Relaxed structures from a DFT study of Te on Rh's site at the intrinsic stacking fault on (111) in Rh (Fm-3m)

They can include metastable forms and reference structures, such as a clean host or a free molecule. Learned potentials proposed many of the starting structures, and made any amorphous part.

A guest at one site (Rh131Te), relaxed in r2SCAN:
132
Lattice="8.0634 -4.6554 0 0 9.3109 0 0 0 24.1441" pbc="T T T"
Rh 5.375 -3.103 2.184
Rh 1.344 -0.776 2.187
Rh 4.033 -0.777 2.189
Rh 6.718 -0.776 2.184
Rh 0 1.552 2.187
Rh 2.688 1.552 2.187
Rh 5.376 1.553 2.184
Rh 1.344 3.882 2.189
Rh 4.033 3.88 2.184
Rh 6.718 3.879 2.189
Rh 0.001 6.206 2.184
Rh 2.687 6.206 2.184
Rh 6.72 -3.88 4.374
Rh 2.688 -1.551 4.374
Rh 5.378 -1.553 4.379
Rh 1.344 0.776 4.381
Rh 4.031 0.775 4.374
Rh 6.72 0.776 4.376
Rh 0.001 3.104 4.374
Rh 2.687 3.104 4.374
Rh 5.373 3.102 4.379
Rh 1.344 5.434 4.379
Rh 4.032 5.431 4.376
Rh -0.001 7.76 4.374
Rh 6.708 -2.321 6.556
Rh 2.689 0 6.569
Rh 5.373 0.003 6.572
Rh 8.062 -0.004 6.572
Rh 1.344 2.329 6.569
Rh 4.043 2.334 6.556
Rh 6.724 2.328 6.572
Rh 2.689 4.652 6.572
Rh 5.378 4.659 6.572
Rh 8.063 4.655 6.569
Rh 1.344 6.97 6.556
Rh 4.028 6.984 6.572
Rh 8.045 -3.093 8.74
Rh 2.706 1.562 8.74
Rh 1.344 8.514 8.74
Rh 5.37 -3.099 8.761
Rh 4.035 -0.778 8.761
Rh 6.713 -0.774 8.761
Rh 5.381 1.556 8.761
Rh 1.344 3.883 8.761
Rh 4.038 3.882 8.761
Rh 6.717 3.878 8.761
Rh 0.001 6.2 8.761
Rh 2.686 6.2 8.761
Rh 5.384 -1.557 10.966
Rh 8.052 -1.512 10.962
Te 1.344 0.776 10.987
Rh 4.072 0.766 10.962
Rh 6.72 0.776 10.966
Rh 2.7 3.143 10.962
Rh 5.367 3.099 10.966
Rh 8.035 3.074 10.962
Rh 1.344 5.441 10.966
Rh 4.032 5.431 10.966
Rh 6.679 5.422 10.962
Rh 2.716 7.729 10.962
Rh 8.033 -3.086 13.204
Rh 4.036 -0.778 13.192
Rh 6.716 -0.772 13.189
Rh 8.062 1.547 13.189
Rh 2.718 1.569 13.204
Rh 5.38 1.553 13.189
Rh 1.344 3.884 13.192
Rh 4.035 3.883 13.189
Rh 6.715 3.877 13.192
Rh 2.689 6.203 13.189
Rh 5.371 6.208 13.189
Rh 1.344 8.5 13.204
Rh 2.692 -1.55 15.383
Rh 5.378 -1.553 15.382
Rh 1.344 0.776 15.382
Rh 4.033 0.771 15.383
Rh 6.72 0.776 15.381
Rh 0.003 3.107 15.383
Rh 2.684 3.107 15.383
Rh 5.373 3.102 15.382
Rh 8.059 3.105 15.383
Rh 1.344 5.435 15.382
Rh 4.032 5.431 15.381
Rh 6.718 5.427 15.383
Rh 4.031 -2.327 17.568
Rh 6.718 -2.327 17.568
Rh 0 0 17.567
Rh 2.688 0 17.567
Rh 5.375 0 17.568
Rh 1.344 2.327 17.567
Rh 4.034 2.329 17.568
Rh 6.72 2.328 17.568
Rh 0 4.655 17.568
Rh 2.688 4.655 17.568
Rh 5.376 4.656 17.568
Rh 1.344 6.981 17.568
Rh 5.375 -3.104 19.761
Rh 1.344 -0.776 19.76
Rh 4.032 -0.776 19.761
Rh 6.72 -0.775 19.761
Rh 0 1.552 19.76
Rh 2.688 1.552 19.76
Rh 5.376 1.551 19.761
Rh 1.344 3.88 19.761
Rh 4.032 3.88 19.761
Rh 6.719 3.879 19.761
Rh -0.001 6.207 19.761
Rh 2.688 6.207 19.761
Rh 6.72 -3.879 21.95
Rh 2.688 -1.552 21.95
Rh 5.375 -1.551 21.951
Rh 1.344 0.776 21.952
Rh 4.032 0.776 21.95
Rh 6.72 0.776 21.951
Rh 0 3.104 21.95
Rh 2.688 3.104 21.95
Rh 5.376 3.104 21.951
Rh 1.344 5.43 21.951
Rh 4.032 5.431 21.951
Rh 0 7.759 21.95
Rh 4.032 -2.327 24.141
Rh 6.719 -2.328 24.14
Rh 0 0 24.14
Rh 2.688 0 24.14
Rh 5.375 0 24.141
Rh 1.344 2.328 24.14
Rh 4.032 2.328 24.14
Rh 6.72 2.328 24.141
Rh 0.001 4.655 24.141
Rh 2.687 4.655 24.141
Rh 5.376 4.655 24.141
Rh 1.344 6.983 24.14

A guest at one site (Rh131Te), relaxed in r2SCAN:
132
Lattice="8.0634 -4.6554 0 0 9.3109 0 0 0 24.1441" pbc="T T T"
Rh 5.376 -3.104 2.184
Rh 8.063 -3.104 2.18
Rh 4.033 -0.776 2.18
Rh 6.721 -0.777 2.187
Rh 2.688 1.552 2.182
Rh 5.376 1.551 2.18
Rh 1.344 3.881 2.18
Rh 4.032 3.881 2.18
Rh 6.718 3.879 2.187
Rh 0 6.207 2.184
Rh 2.688 6.209 2.187
Rh 1.343 8.534 2.18
Rh 6.722 -3.876 4.378
Rh 5.371 -1.551 4.378
Rh 8.054 -1.546 4.361
Rh 1.344 0.776 4.368
Rh 4.032 0.776 4.368
Rh 6.717 0.779 4.378
Rh 2.688 3.104 4.368
Rh 5.385 3.109 4.361
Rh 1.342 5.427 4.378
Rh 4.033 5.427 4.378
Rh 2.688 7.748 4.361
Rh 0.004 7.76 4.378
Rh 2.688 -0.025 6.541
Rh 1.323 2.34 6.541
Rh 4.053 2.34 6.541
Rh 6.712 -2.323 6.573
Rh 5.377 -0.001 6.574
Rh 8.055 0.004 6.573
Rh 6.727 2.333 6.573
Rh 2.688 4.657 6.574
Rh 5.384 4.66 6.573
Rh 8.062 4.654 6.574
Rh 1.344 6.974 6.573
Rh 4.031 6.974 6.573
Rh 5.376 -3.104 8.775
Rh 8.029 -3.103 8.773
Rh 4.049 -0.806 8.773
Rh 6.722 -0.777 8.777
Te 2.688 1.552 8.783
Rh 5.41 1.552 8.773
Rh 1.326 3.91 8.773
Rh 4.049 3.91 8.773
Rh 6.717 3.878 8.777
Rh 0 6.207 8.775
Rh 2.688 6.21 8.777
Rh 1.327 8.505 8.773
Rh 5.38 -1.555 10.975
Rh 8.062 -1.551 10.979
Rh 1.319 0.762 11.002
Rh 4.057 0.762 11.002
Rh 6.724 0.774 10.975
Rh 2.688 3.132 11.002
Rh 5.377 3.104 10.979
Rh 8.059 3.101 10.975
Rh 1.343 5.436 10.975
Rh 4.032 5.436 10.975
Rh 6.715 5.429 10.975
Rh 2.688 7.758 10.979
Rh 5.376 -3.104 13.186
Rh 8.06 -3.101 13.193
Rh 4.031 -0.78 13.193
Rh 6.718 -0.775 13.189
Rh 2.688 1.552 13.193
Rh 5.379 1.554 13.193
Rh 1.34 3.881 13.193
Rh 4.036 3.881 13.193
Rh 6.721 3.88 13.189
Rh 0 6.207 13.186
Rh 2.688 6.205 13.189
Rh 1.345 8.531 13.193
Rh 6.72 -3.878 15.373
Rh 5.374 -1.552 15.373
Rh 8.062 -1.551 15.381
Rh 1.344 0.776 15.376
Rh 4.032 0.776 15.376
Rh 6.719 0.777 15.373
Rh 2.688 3.104 15.376
Rh 5.377 3.104 15.381
Rh 1.343 5.43 15.373
Rh 4.033 5.43 15.373
Rh 0.001 7.759 15.373
Rh 2.688 7.758 15.381
Rh 4.032 -2.327 17.563
Rh 6.72 -2.328 17.563
Rh 0 0 17.562
Rh 2.688 0 17.564
Rh 5.375 0 17.562
Rh 1.344 2.328 17.564
Rh 4.032 2.328 17.564
Rh 6.719 2.327 17.563
Rh 0.001 4.656 17.563
Rh 2.688 4.655 17.562
Rh 5.375 4.656 17.563
Rh 1.344 6.984 17.563
Rh 5.376 -3.104 19.756
Rh 1.344 -0.777 19.756
Rh 4.032 -0.777 19.756
Rh 6.719 -0.776 19.757
Rh -0.001 1.552 19.756
Rh 2.688 1.552 19.756
Rh 5.376 1.552 19.756
Rh 1.343 3.88 19.756
Rh 4.032 3.88 19.756
Rh 6.72 3.88 19.757
Rh 0 6.207 19.756
Rh 2.688 6.207 19.757
Rh 6.72 -3.879 21.947
Rh 2.688 -1.552 21.947
Rh 5.375 -1.551 21.947
Rh 1.344 0.776 21.945
Rh 4.031 0.776 21.945
Rh 6.719 0.776 21.947
Rh 0 3.104 21.947
Rh 2.688 3.103 21.945
Rh 5.376 3.104 21.947
Rh 1.344 5.43 21.947
Rh 4.031 5.43 21.947
Rh 0.001 7.76 21.947
Rh 6.719 -2.327 24.136
Rh 2.688 0 24.136
Rh 5.377 -0.001 24.139
Rh 8.063 0 24.136
Rh 1.344 2.328 24.136
Rh 4.032 2.328 24.136
Rh 6.72 2.328 24.136
Rh 2.688 4.657 24.139
Rh 5.376 4.655 24.136
Rh 8.062 4.655 24.139
Rh 1.344 6.982 24.136
Rh 4.031 6.982 24.136

A guest at one site (Rh131Te), relaxed in r2SCAN:
132
Lattice="8.0634 -4.6554 0 0 9.3109 0 0 0 24.1441" pbc="T T T"
Rh 5.366 -3.098 2.168
Rh 1.344 -0.776 2.173
Rh 4.029 -0.772 2.184
Rh 6.717 -0.78 2.184
Rh 0 1.552 2.173
Rh 2.697 1.557 2.168
Rh 5.38 1.552 2.184
Rh 1.346 3.875 2.184
Rh 4.034 3.884 2.184
Rh 6.719 3.879 2.173
Rh 0 6.196 2.168
Rh 2.683 6.207 2.184
Rh 6.7 -3.868 4.342
Rh 1.364 0.787 4.342
Rh 0 7.736 4.342
Rh 2.69 -1.553 4.377
Rh 5.367 -1.549 4.377
Rh 4.039 0.781 4.377
Rh 6.721 0.767 4.377
Rh 0 3.106 4.377
Rh 2.696 3.107 4.377
Rh 5.374 3.102 4.377
Rh 1.343 5.423 4.377
Rh 4.025 5.437 4.377
Rh 4.031 -2.327 6.584
Rh 6.702 -2.297 6.584
Te 0 0 6.582
Rh 2.724 0 6.584
Rh 5.376 0 6.584
Rh 4.032 2.328 6.584
Rh 6.702 2.297 6.584
Rh 1.362 2.359 6.584
Rh 0 4.655 6.584
Rh 2.688 4.655 6.584
Rh 5.34 4.656 6.584
Rh 1.362 6.952 6.584
Rh 5.374 -3.103 8.785
Rh 1.361 -0.786 8.819
Rh 4.039 -0.782 8.784
Rh 6.721 -0.767 8.784
Rh 5.367 1.549 8.784
Rh 0 1.572 8.819
Rh 2.69 1.553 8.785
Rh 1.342 3.889 8.784
Rh 4.024 3.873 8.784
Rh 6.702 3.87 8.819
Rh 0 6.205 8.785
Rh 2.697 6.204 8.784
Rh 6.719 -3.879 10.986
Rh 2.697 -1.557 10.992
Rh 5.38 -1.552 10.973
Rh 1.345 0.776 10.986
Rh 4.03 0.772 10.973
Rh 6.717 0.779 10.973
Rh 0 3.115 10.992
Rh 2.684 3.104 10.973
Rh 5.366 3.098 10.992
Rh 1.346 5.435 10.973
Rh 4.034 5.428 10.973
Rh 0 7.758 10.986
Rh 5.373 -3.102 13.187
Rh 1.346 -0.777 13.187
Rh 4.031 -0.777 13.185
Rh 6.72 -0.776 13.185
Rh 0 1.554 13.187
Rh 2.691 1.553 13.187
Rh 5.375 1.553 13.185
Rh 1.343 3.88 13.185
Rh 4.032 3.879 13.185
Rh 6.718 3.878 13.187
Rh 0 6.204 13.187
Rh 2.688 6.208 13.185
Rh 6.719 -3.879 15.37
Rh 2.689 -1.553 15.371
Rh 5.376 -1.551 15.37
Rh 1.344 0.776 15.37
Rh 4.032 0.775 15.37
Rh 6.719 0.776 15.37
Rh 0 3.105 15.371
Rh 2.687 3.104 15.37
Rh 5.374 3.103 15.371
Rh 1.345 5.432 15.37
Rh 4.032 5.431 15.37
Rh 0 7.759 15.37
Rh 4.031 -2.328 17.56
Rh 6.72 -2.328 17.559
Rh 0 0 17.557
Rh 2.687 0 17.559
Rh 5.376 0 17.558
Rh 1.344 2.327 17.559
Rh 4.032 2.328 17.56
Rh 6.72 2.328 17.559
Rh 0 4.655 17.56
Rh 2.688 4.655 17.558
Rh 5.376 4.656 17.559
Rh 1.343 6.983 17.559
Rh 5.375 -3.103 19.752
Rh 1.344 -0.776 19.751
Rh 4.032 -0.776 19.752
Rh 6.72 -0.776 19.752
Rh 0 1.552 19.751
Rh 2.688 1.552 19.752
Rh 5.376 1.552 19.752
Rh 1.344 3.879 19.752
Rh 4.032 3.879 19.752
Rh 6.719 3.879 19.751
Rh 0 6.207 19.752
Rh 2.688 6.207 19.752
Rh 6.72 -3.88 21.942
Rh 2.688 -1.552 21.945
Rh 5.374 -1.552 21.942
Rh 1.344 0.776 21.942
Rh 4.033 0.777 21.942
Rh 6.72 0.775 21.942
Rh 0 3.104 21.945
Rh 2.689 3.104 21.942
Rh 5.376 3.104 21.945
Rh 1.343 5.43 21.942
Rh 4.031 5.432 21.942
Rh 0 7.759 21.942
Rh 4.034 -2.329 24.137
Rh 6.719 -2.327 24.13
Rh 0 0 24.133
Rh 2.689 0 24.13
Rh 5.376 0 24.134
Rh 1.344 2.329 24.13
Rh 4.03 2.327 24.137
Rh 6.719 2.327 24.13
Rh 0 4.658 24.137
Rh 2.688 4.655 24.134
Rh 5.375 4.655 24.13
Rh 1.345 6.983 24.13

A guest at one site (Rh131Te), relaxed in r2SCAN:
132
Lattice="8.0634 -4.6554 0 0 9.3109 0 0 0 24.1441" pbc="T T T"
Rh 5.376 -3.104 2.192
Rh 8.029 -3.104 2.192
Rh 4.049 -0.806 2.192
Rh 6.72 -0.776 2.193
Te 2.688 1.552 2.194
Rh 5.411 1.552 2.192
Rh 1.326 3.91 2.192
Rh 4.049 3.91 2.192
Rh 6.719 3.879 2.193
Rh 0 6.207 2.192
Rh 2.688 6.207 2.193
Rh 1.327 8.505 2.192
Rh 5.384 -1.555 4.396
Rh 8.062 -1.551 4.396
Rh 1.324 0.764 4.431
Rh 4.052 0.764 4.431
Rh 6.727 0.77 4.396
Rh 2.688 3.127 4.431
Rh 5.377 3.105 4.396
Rh 8.055 3.1 4.396
Rh 1.345 5.441 4.396
Rh 4.031 5.441 4.396
Rh 6.712 5.426 4.396
Rh 2.688 7.757 4.396
Rh 4.034 -2.323 6.592
Rh 6.723 -2.332 6.592
Rh 2.688 0 6.603
Rh 5.386 -0.006 6.61
Rh 1.344 2.328 6.603
Rh 4.032 2.328 6.603
Rh 6.716 2.323 6.592
Rh 8.053 4.65 6.61
Rh 0.005 4.655 6.592
Rh 2.688 4.667 6.61
Rh 5.37 4.655 6.592
Rh 1.342 6.988 6.592
Rh 5.376 -3.104 8.784
Rh 8.062 -3.103 8.788
Rh 4.032 -0.777 8.788
Rh 6.719 -0.776 8.783
Rh 2.688 1.552 8.785
Rh 5.377 1.553 8.788
Rh 1.343 3.88 8.788
Rh 4.033 3.88 8.788
Rh 6.72 3.88 8.783
Rh 0 6.207 8.784
Rh 2.688 6.207 8.783
Rh 1.344 8.534 8.788
Rh 6.719 -3.88 10.973
Rh 2.688 -1.552 10.968
Rh 5.376 -1.552 10.973
Rh 1.344 0.776 10.971
Rh 4.032 0.776 10.971
Rh 6.72 0.776 10.973
Rh 0 3.103 10.968
Rh 2.688 3.104 10.971
Rh 5.375 3.103 10.968
Rh 1.344 5.432 10.973
Rh 4.032 5.432 10.973
Rh -0.001 7.759 10.973
Rh 5.376 -3.104 13.176
Rh 1.343 -0.776 13.178
Rh 4.032 -0.776 13.178
Rh 6.719 -0.776 13.178
Rh 0 1.551 13.178
Rh 2.688 1.552 13.173
Rh 5.376 1.551 13.178
Rh 1.344 3.88 13.178
Rh 4.031 3.88 13.178
Rh 6.72 3.88 13.178
Rh 0 6.207 13.176
Rh 2.688 6.207 13.178
Rh 6.72 -3.88 15.364
Rh 2.688 -1.552 15.363
Rh 5.376 -1.552 15.364
Rh 1.344 0.776 15.361
Rh 4.032 0.776 15.361
Rh 6.719 0.776 15.364
Rh 0 3.104 15.363
Rh 2.688 3.104 15.361
Rh 5.376 3.104 15.363
Rh 1.344 5.431 15.364
Rh 4.032 5.431 15.364
Rh 0 7.759 15.364
Rh 6.719 -2.327 17.55
Rh 2.688 0 17.549
Rh 8.062 0 17.55
Rh 1.344 2.328 17.549
Rh 4.032 2.328 17.549
Rh 6.72 2.329 17.55
Rh 5.377 4.656 17.55
Rh 1.344 6.982 17.55
Rh 4.031 6.982 17.55
Rh 0 0 17.554
Rh 5.375 0 17.554
Rh 2.688 4.655 17.554
Rh 5.376 -3.104 19.745
Rh 8.062 -3.104 19.742
Rh 4.032 -0.777 19.742
Rh 6.721 -0.777 19.748
Rh 2.688 1.552 19.744
Rh 5.377 1.552 19.742
Rh 1.343 3.88 19.742
Rh 4.032 3.88 19.742
Rh 6.718 3.879 19.748
Rh 0 6.207 19.745
Rh 2.688 6.209 19.748
Rh 1.343 8.534 19.742
Rh 6.723 -3.876 21.94
Rh 5.371 -1.551 21.94
Rh 8.053 -1.546 21.923
Rh 1.344 0.776 21.93
Rh 4.031 0.776 21.93
Rh 6.716 0.78 21.94
Rh 2.688 3.103 21.93
Rh 5.386 3.109 21.923
Rh 1.342 5.427 21.94
Rh 4.034 5.427 21.94
Rh 2.688 7.748 21.923
Rh 0.005 7.76 21.94
Rh 6.713 -2.322 24.133
Rh 2.688 -0.022 24.099
Rh 5.377 -0.001 24.133
Rh 8.055 0.003 24.133
Rh 1.325 2.339 24.099
Rh 4.051 2.339 24.099
Rh 6.726 2.333 24.133
Rh 2.688 4.657 24.133
Rh 5.384 4.659 24.133
Rh 8.062 4.654 24.133
Rh 1.345 6.975 24.133
Rh 4.03 6.975 24.133

A guest at one site (Rh131Te), relaxed in r2SCAN:
132
Lattice="8.0634 -4.6554 0 0 9.3109 0 0 0 24.1441" pbc="T T T"
Rh 4.032 -2.328 -0.002
Rh 6.702 -2.297 -0.002
Te 0 0 -0.002
Rh 2.724 0 -0.002
Rh 5.376 0 -0.002
Rh 4.032 2.328 -0.002
Rh 6.702 2.297 -0.002
Rh 1.362 2.359 -0.002
Rh 0 4.655 -0.002
Rh 2.688 4.655 -0.002
Rh 5.34 4.655 -0.002
Rh 1.362 6.952 -0.002
Rh 5.374 -3.103 2.202
Rh 1.363 -0.787 2.237
Rh 4.038 -0.782 2.202
Rh 6.721 -0.767 2.202
Rh 5.367 1.549 2.202
Rh 0 1.573 2.237
Rh 2.689 1.553 2.202
Rh 1.342 3.888 2.202
Rh 4.025 3.874 2.202
Rh 6.701 3.869 2.237
Rh 0 6.206 2.202
Rh 2.696 6.204 2.202
Rh 6.719 -3.879 4.406
Rh 2.699 -1.558 4.412
Rh 5.381 -1.552 4.395
Rh 1.344 0.776 4.406
Rh 4.029 0.772 4.395
Rh 6.717 0.781 4.395
Rh 0 3.116 4.412
Rh 2.683 3.103 4.395
Rh 5.365 3.097 4.412
Rh 1.346 5.436 4.395
Rh 4.035 5.427 4.395
Rh 0 7.759 4.406
Rh 4.03 -2.327 6.59
Rh 6.719 -2.327 6.597
Rh 0 0 6.593
Rh 2.688 0 6.597
Rh 5.376 0 6.593
Rh 1.344 2.328 6.597
Rh 4.033 2.329 6.59
Rh 6.719 2.327 6.597
Rh 0 4.654 6.59
Rh 2.688 4.655 6.593
Rh 5.375 4.655 6.597
Rh 1.344 6.983 6.597
Rh 5.374 -3.102 8.778
Rh 1.344 -0.776 8.783
Rh 4.033 -0.776 8.783
Rh 6.72 -0.775 8.783
Rh 0 1.552 8.783
Rh 2.69 1.553 8.778
Rh 5.375 1.551 8.783
Rh 1.344 3.881 8.783
Rh 4.031 3.879 8.783
Rh 6.72 3.88 8.783
Rh 0 6.205 8.778
Rh 2.689 6.207 8.783
Rh 6.72 -3.88 10.967
Rh 2.688 -1.552 10.968
Rh 5.376 -1.553 10.967
Rh 1.343 0.776 10.967
Rh 4.031 0.776 10.967
Rh 6.72 0.776 10.967
Rh 0 3.103 10.968
Rh 2.688 3.103 10.967
Rh 5.376 3.104 10.968
Rh 1.343 5.432 10.967
Rh 4.033 5.432 10.967
Rh 0 7.76 10.967
Rh 5.376 -3.104 13.173
Rh 1.343 -0.776 13.173
Rh 4.031 -0.776 13.174
Rh 6.72 -0.776 13.174
Rh 0 1.551 13.173
Rh 2.688 1.552 13.173
Rh 5.376 1.553 13.174
Rh 1.343 3.879 13.174
Rh 4.033 3.879 13.174
Rh 6.72 3.88 13.173
Rh 0 6.208 13.173
Rh 2.688 6.208 13.174
Rh 6.72 -3.88 15.358
Rh 2.69 -1.553 15.362
Rh 5.375 -1.551 15.358
Rh 1.344 0.776 15.358
Rh 4.033 0.776 15.358
Rh 6.72 0.775 15.358
Rh 0 3.106 15.362
Rh 2.689 3.104 15.358
Rh 5.374 3.102 15.362
Rh 1.344 5.43 15.358
Rh 4.031 5.432 15.358
Rh 0 7.759 15.358
Rh 6.719 -2.327 17.544
Rh 0 0 17.547
Rh 2.688 0 17.544
Rh 5.376 0 17.548
Rh 1.344 2.328 17.544
Rh 6.719 2.327 17.544
Rh 2.688 4.655 17.548
Rh 5.375 4.656 17.544
Rh 1.344 6.983 17.544
Rh 4.033 -2.329 17.551
Rh 4.03 2.327 17.551
Rh 0 4.657 17.551
Rh 5.365 -3.097 19.729
Rh 1.344 -0.776 19.735
Rh 4.029 -0.772 19.746
Rh 6.717 -0.781 19.746
Rh 0 1.552 19.735
Rh 2.699 1.558 19.729
Rh 5.381 1.552 19.746
Rh 1.346 3.875 19.746
Rh 4.035 3.884 19.746
Rh 6.719 3.879 19.735
Rh 0 6.194 19.729
Rh 2.683 6.208 19.746
Rh 6.701 -3.869 21.904
Rh 2.689 -1.553 21.939
Rh 5.367 -1.549 21.939
Rh 1.363 0.787 21.904
Rh 4.038 0.782 21.939
Rh 6.721 0.767 21.939
Rh 0 3.105 21.939
Rh 2.696 3.107 21.939
Rh 5.374 3.103 21.939
Rh 1.342 5.423 21.939
Rh 4.025 5.437 21.939
Rh 0 7.737 21.904
